Relaxed surfaces of ScY3Al4O12 (Pm)

Miller indices refer to the conventional cell with roughly a = 5.3 Å, b = 7.3 Å, c = 5.1 Å, beta = 90.0°. A slab's termination, or an adsorbate's site, needn't be the most stable one. Unless it was free, the lattice is the bulk crystal's, which may come from another functional.

A (12-1) slab (16 Al, 48 O, 4 Sc and 12 Y atoms), relaxed in r2SCAN with the first 32 atoms held:
80
Lattice="7.3566 0 0 0.2763 10.4178 0 0 0 25.3011" pbc="T T F"
O 3.616 5.129 10.905
Sc 3.736 2.765 11.169
Y 0.125 2.666 11.267
O 7.157 0.423 11.411
Al 1.767 5.145 11.354
Al 5.453 5.131 11.374
O 3.742 9.883 11.415
Al 1.913 10.372 11.406
Al 5.583 10.391 11.392
Y 3.404 7.648 11.492
Y 7.201 7.583 11.557
O 7.282 5.118 11.863
O 4.819 1.483 12.442
O 2.102 3.55 12.383
O 5.241 6.745 12.389
O 1.511 8.814 12.438
O 5.052 4.088 12.924
O 2.143 6.272 12.859
O 1.775 0.903 13.018
O 5.919 9.351 12.98
O 7.157 2.507 13.509
Sc 7.276 0.142 13.773
Y 3.666 0.044 13.871
Al 1.637 2.509 13.978
Al 5.307 2.523 13.959
O 7.282 7.261 14.019
Al 5.453 7.75 14.01
Al 1.767 7.769 13.996
O 3.616 8.218 14.016
Y 6.944 5.026 14.097
Y 3.385 4.961 14.161
O 3.466 2.496 14.467
O 1.863 0.89 7.84
O 5.504 9.441 7.838
O 5.814 4.311 7.907
O 1.951 6.008 7.86
O 7.386 7.62 8.339
Sc 7.425 5.406 8.6
Y 3.839 5.241 8.652
Y 7.338 10.346 8.735
O 7.213 2.145 8.823
Al 1.76 2.368 8.837
O 3.57 3.007 8.787
Al 1.798 7.551 8.837
Y 3.698 10.235 8.845
Al 5.502 2.772 8.869
Al 5.652 7.951 8.863
O 3.741 7.707 8.981
O 1.728 9.25 9.699
O 5.047 1.087 9.758
O 1.28 4.055 9.757
O 5.829 6.246 9.786
O 5.974 8.929 10.333
O 2.08 1.53 10.448
O 1.539 6.682 10.394
O 5.583 3.551 10.482
O 5.644 0.952 14.905
O 1.422 4.083 14.937
O 5.091 6.199 14.947
O 1.243 9.253 14.955
O 5.71 3.674 15.549
O 1.296 1.423 15.606
O 2.07 6.643 15.618
O 5.582 8.799 15.68
O 3.626 10.352 16.26
Al 1.728 10.147 16.435
Al 5.291 0.067 16.479
Sc 3.67 7.907 16.466
O 3.52 4.689 16.583
Al 1.609 4.942 16.55
Al 5.268 5.394 16.553
Y 7.406 7.803 16.588
Y 3.248 2.444 16.717
O 7.203 5.546 16.656
Y 7.015 2.35 16.823
O 7.331 10.352 17.048
O 1.993 8.636 17.392
O 5.051 1.56 17.506
O 5.007 6.882 17.495
O 1.41 3.448 17.575

A (100) slab (8 Al, 24 O, 2 Sc and 6 Y atoms), relaxed in r2SCAN with the first 16 atoms held:
40
Lattice="5.1177 0 0 0 7.3413 0 0 0 25.4663" pbc="T T F"
Y 0.044 3.671 11.125
O 1.943 0 11.292
Al 2.52 1.809 11.415
Al 2.52 5.532 11.415
O 2.968 3.671 11.507
Sc 5.007 0 11.76
O 1.014 2.178 12.504
O 1.014 5.164 12.504
O 3.579 1.479 12.963
O 3.579 5.863 12.963
O 0.399 0 13.841
Y 2.44 3.671 13.759
Al 5.086 1.813 14.061
Al 5.086 5.529 14.061
O 4.63 3.671 14.205
Y 2.581 0 14.369
O 3.494 1.711 7.86
O 3.494 5.63 7.86
Y 2.654 3.671 8.399
O 0.423 0 8.518
O 4.827 3.671 8.841
Y 2.571 0 8.934
Al 4.985 1.717 8.888
Al 4.985 5.625 8.888
O 1.496 2.151 9.773
O 1.496 5.19 9.773
O 4.098 1.42 10.459
O 4.098 5.922 10.459
O 1.488 2.125 15.081
O 1.488 5.217 15.081
O 4.032 1.469 15.739
O 4.032 5.873 15.739
O 2.181 0 16.645
Al 2.376 1.894 16.639
Y 5.084 3.671 16.568
Al 2.376 5.448 16.639
O 2.882 3.671 16.918
Sc 0.175 0 16.979
O 0.833 1.863 17.625
O 0.833 5.479 17.625

A (121) slab (16 Al, 48 O, 4 Sc and 12 Y atoms), relaxed in r2SCAN with the first 32 atoms held:
80
Lattice="7.3967 0 0 -0.2748 10.3894 0 0 0 25.4186" pbc="T T F"
O 0.059 2.58 10.959
Y 7.366 0.183 11.243
Y 3.58 0.096 11.329
Al 5.627 2.612 11.449
O -0.051 7.204 11.419
Al 1.791 7.769 11.411
Al 5.467 7.765 11.42
O 3.62 8.259 11.443
Al 1.906 2.602 11.452
Y 3.87 5.005 11.615
Sc 0.308 5.057 11.563
O 3.785 2.603 12.013
O 5.94 4.243 12.376
O 1.621 1.061 12.514
O 2.166 6.236 12.476
O 5.888 9.239 12.574
O 1.448 3.774 12.845
O 6.002 1.545 12.981
O 5.182 6.702 12.96
O 1.545 8.811 13.001
O 3.62 10.369 13.556
Y 3.53 7.971 13.841
Y 7.141 7.885 13.927
Al 2.066 0.011 14.046
Al 5.742 0.002 14.05
O 3.785 4.603 14.016
Al 1.906 5.164 14.018
Al 5.627 5.168 14.009
O 0.059 5.658 14.041
Y 0.309 2.405 14.212
Sc 4.144 2.456 14.16
O 0.224 0.003 14.611
O 5.378 1.658 7.841
O 1.341 8.841 7.757
O 1.61 3.547 7.886
O 5.443 6.966 7.962
O 3.683 5.019 8.366
Y 3.626 2.765 8.537
Y 7.215 2.692 8.716
O 3.578 9.881 8.84
Al 5.577 0.19 8.888
O 0.094 0.45 8.893
Al 1.904 5.047 8.894
Al 5.384 5.407 8.933
Y 0.006 7.671 8.854
Al 1.638 10.153 8.861
Sc 3.885 7.783 8.972
O -0.094 5.237 9.12
O 2.08 6.763 9.648
O 5.256 3.697 9.846
O 2.357 1.439 9.875
O 5.73 8.906 9.858
O 4.962 6.396 10.353
O 1.389 9.289 10.441
O 5.376 1.058 10.479
O 2.102 4.167 10.471
O 2.365 1.603 14.928
O 5.916 3.619 14.968
O 5.238 8.859 15.007
O 2.373 6.586 15.096
O 5.253 1.186 15.51
O 2.128 9.266 15.619
O 1.628 4.023 15.662
O 5.436 6.301 15.712
O 0.087 7.8 16.411
O 0.115 2.072 16.578
Al 2.056 2.354 16.557
Al 5.725 2.774 16.566
Y 0.032 5.362 16.585
Al 2.026 7.596 16.556
Al 5.557 8.02 16.559
Y 3.707 5.165 16.669
Sc 0.166 10.321 16.706
O 3.802 2.893 16.751
Y 3.742 10.256 16.855
O 3.786 7.951 17.112
O 2.135 0.813 17.541
O 5.859 9.607 17.474
O 5.866 4.246 17.557
O 1.881 6.103 17.573

A (001) slab (8 Al, 24 O, 2 Sc and 6 Y atoms), relaxed in r2SCAN with the first 16 atoms held:
40
Lattice="5.3126 0 0 0 7.3413 0 0 0 25.0356" pbc="T T F"
O 5.156 0 10.624
Y 2.308 3.671 11.134
Al 5.276 1.809 11.201
Al 5.276 5.532 11.201
Y 2.917 0 11.278
O 0.053 3.671 11.649
O 1.505 1.479 12.268
O 1.505 5.863 12.268
O 4.226 1.415 12.768
O 4.226 5.926 12.768
O 2.742 3.671 13.326
Sc 0.294 0 13.69
Al 2.595 1.813 13.782
Y 4.971 3.671 13.841
Al 2.595 5.529 13.782
O 2.372 0 14.211
O 4.398 1.573 7.851
O 4.398 5.769 7.851
O 2.757 3.671 8.225
Y 5.078 3.671 8.52
Sc 0.116 0 8.583
O 2.265 0 8.716
Al 2.791 1.846 8.715
Al 2.791 5.495 8.715
O 1.111 2.175 9.654
O 1.111 5.166 9.654
O 3.668 2.091 10.292
O 3.668 5.25 10.292
O 0.984 2.079 14.698
O 0.984 5.262 14.698
O 3.664 2.123 15.361
O 3.664 5.218 15.361
O 5.022 0 16.095
Al 0.058 1.863 16.231
Al 0.058 5.478 16.231
Y 2.663 0 16.412
Y 2.325 3.671 16.52
O 5.277 3.671 16.659
O 1.58 1.685 17.249
O 1.58 5.656 17.249
